Relaxed point defects in VMo2O6 (P42/mnm)

Each is one defect in a periodic cell, named by the atoms that it adds and removes. Nearby atoms may have rearranged, and its site needn't be the most stable one. Unless it was free, the lattice is the bulk crystal's, which may come from another functional.

One O vacancy (Mo16O47V8, net moment 1.8 μB), relaxed in r2SCAN:
71
Lattice="-9.4753 0 0 0 -9.4753 0 4.7377 4.7377 8.5116" pbc="T T T"
V -9.453 -9.453 0.012
O -3.433 -8.164 0.013
O -8.13 -8.13 0.001
O -1.32 -6.069 0.006
V -4.719 -4.719 0.007
O -8.164 -3.433 0.013
O -6.069 -1.32 0.006
O -1.304 -1.304 0.028
Mo -7.018 -7.018 1.211
Mo -2.383 -7.102 1.303
Mo -7.102 -2.383 1.303
Mo -2.387 -2.387 1.264
O -3.775 -5.716 1.44
O -5.716 -3.775 1.44
O -0.97 -3.782 1.437
O -3.782 -0.97 1.437
O -5.777 -8.485 1.461
O -0.929 -8.504 1.492
O -8.485 -5.777 1.461
O -8.504 -0.929 1.492
O -6.132 -6.132 2.801
O -1.408 -6.119 2.814
O -3.353 -3.353 2.81
O 1.386 -3.357 2.817
O -6.119 -1.408 2.814
O -1.444 -1.444 2.837
O -3.357 1.386 2.817
Mo -0.015 -4.753 2.971
Mo -4.732 -4.732 2.995
Mo -0.153 -0.153 2.998
Mo -4.753 -0.015 2.971
O 1.045 -5.885 4.174
O 1.08 -1.024 4.223
O -5.885 1.045 4.174
O -1.024 1.08 4.223
O -3.678 -5.799 4.254
O -5.799 -3.678 4.254
O -1.055 -3.703 4.251
V -2.403 -2.403 4.286
V 2.368 -2.373 4.277
O -3.703 -1.055 4.251
V -2.373 2.368 4.277
V 2.448 2.448 4.423
Mo 0.007 -4.769 5.541
Mo -4.709 -4.709 5.544
Mo -4.769 0.007 5.541
Mo -0.002 -0.002 5.564
O -1.406 -6.154 5.688
O -6.12 -6.12 5.728
O -3.344 -3.344 5.693
O 1.405 -3.348 5.686
O -6.154 -1.406 5.688
O -1.399 -1.399 5.663
O -3.348 1.405 5.686
O 1.417 1.417 5.69
O -0.974 -3.772 7.045
O -3.772 -0.974 7.045
O 3.762 -3.749 7.068
O 0.993 -0.984 7.057
O -0.984 0.993 7.057
O 3.766 0.973 7.075
O -3.749 3.762 7.068
O 0.973 3.766 7.075
Mo -2.371 -2.371 7.186
Mo 2.361 -2.385 7.233
Mo -2.385 2.361 7.233
Mo 2.377 2.377 7.267
O -1.293 -1.293 8.443
V 4.731 -0.015 8.507
O 1.31 1.31 8.496
V -0.015 4.731 8.507
